Relaxed structures: P63/mmc Hf2S(10-10) on Fm-3m TaN(100)

3 cells of Hf2S(10-10) on 12 of TaN(100), with [1-210] along [01-2]; the film is strained by +2.2% and −4.3% in the plane and +0.8% along its normal. The learned potential PET-MAD placed the film on the substrate, for up to three pairs of terminations. DFT then relaxed up to 6 Å on each side of the interface, with the rest of the substrate held and the rest of the film rigid, and the same atoms of each slab alone.

The strained slab of P63/mmc Hf2S(10-10) alone (48 Hf and 24 S atoms), relaxed in r2SCAN+rVV10:
72
Lattice="3.1032 9.3095 0 -12.4126 0 0 0 0 25.6" pbc="T T F"
S -6.955 3.05 6.799
S -5.92 6.154 6.799
S -4.886 9.255 6.798
Hf -5.835 1.059 7.936
Hf -9.11 1.937 7.936
Hf -4.8 4.163 7.936
Hf -8.075 5.04 7.936
Hf -3.766 7.266 7.936
Hf -7.041 8.143 7.936
Hf -11.888 1.004 8.949
Hf -3.056 1.992 8.95
Hf -10.854 4.107 8.949
Hf -2.022 5.095 8.95
Hf -9.819 7.21 8.949
Hf -0.987 8.199 8.95
S -7.472 1.498 9.848
S -0.748 3.05 9.828
S -6.438 4.601 9.849
S 0.286 6.153 9.828
S -5.404 7.704 9.848
S 1.32 9.256 9.828
Hf -9.684 0.42 10.872
Hf -5.261 2.576 10.871
Hf -8.65 3.523 10.872
Hf -4.226 5.679 10.871
Hf -7.615 6.627 10.871
Hf -3.192 8.782 10.871
Hf -3.449 0.431 11.849
Hf -11.495 2.565 11.85
Hf -2.415 3.534 11.849
Hf -10.46 5.668 11.85
Hf -1.38 6.638 11.849
Hf -9.426 8.771 11.85
S -1.266 1.498 12.845
S -6.956 3.048 12.756
S -0.232 4.601 12.845
S -5.921 6.152 12.756
S 0.803 7.705 12.845
S -4.887 9.255 12.756
Hf -5.797 1.023 13.769
Hf -9.146 1.972 13.772
Hf -4.763 4.126 13.769
Hf -8.112 5.076 13.772
Hf -3.728 7.23 13.769
Hf -7.077 8.179 13.772
Hf -11.988 1.006 14.756
Hf -2.955 1.99 14.758
Hf -10.953 4.109 14.756
Hf -1.921 5.094 14.758
Hf -9.919 7.212 14.756
Hf -0.886 8.197 14.758
S -0.748 3.05 15.745
S 0.286 6.153 15.745
S 1.32 9.256 15.745
S -7.471 1.498 15.818
S -6.437 4.602 15.818
S -5.402 7.705 15.818
Hf -9.799 0.456 16.634
Hf -5.145 2.538 16.64
Hf -8.764 3.56 16.634
Hf -4.111 5.641 16.64
Hf -7.73 6.663 16.634
Hf -3.076 8.745 16.64
Hf -3.425 0.39 17.668
Hf -11.517 2.61 17.668
Hf -2.391 3.493 17.668
Hf -10.482 5.713 17.668
Hf -1.356 6.596 17.668
Hf -9.448 8.816 17.668
S -1.263 1.502 18.804
S -0.228 4.605 18.804
S 0.806 7.708 18.804
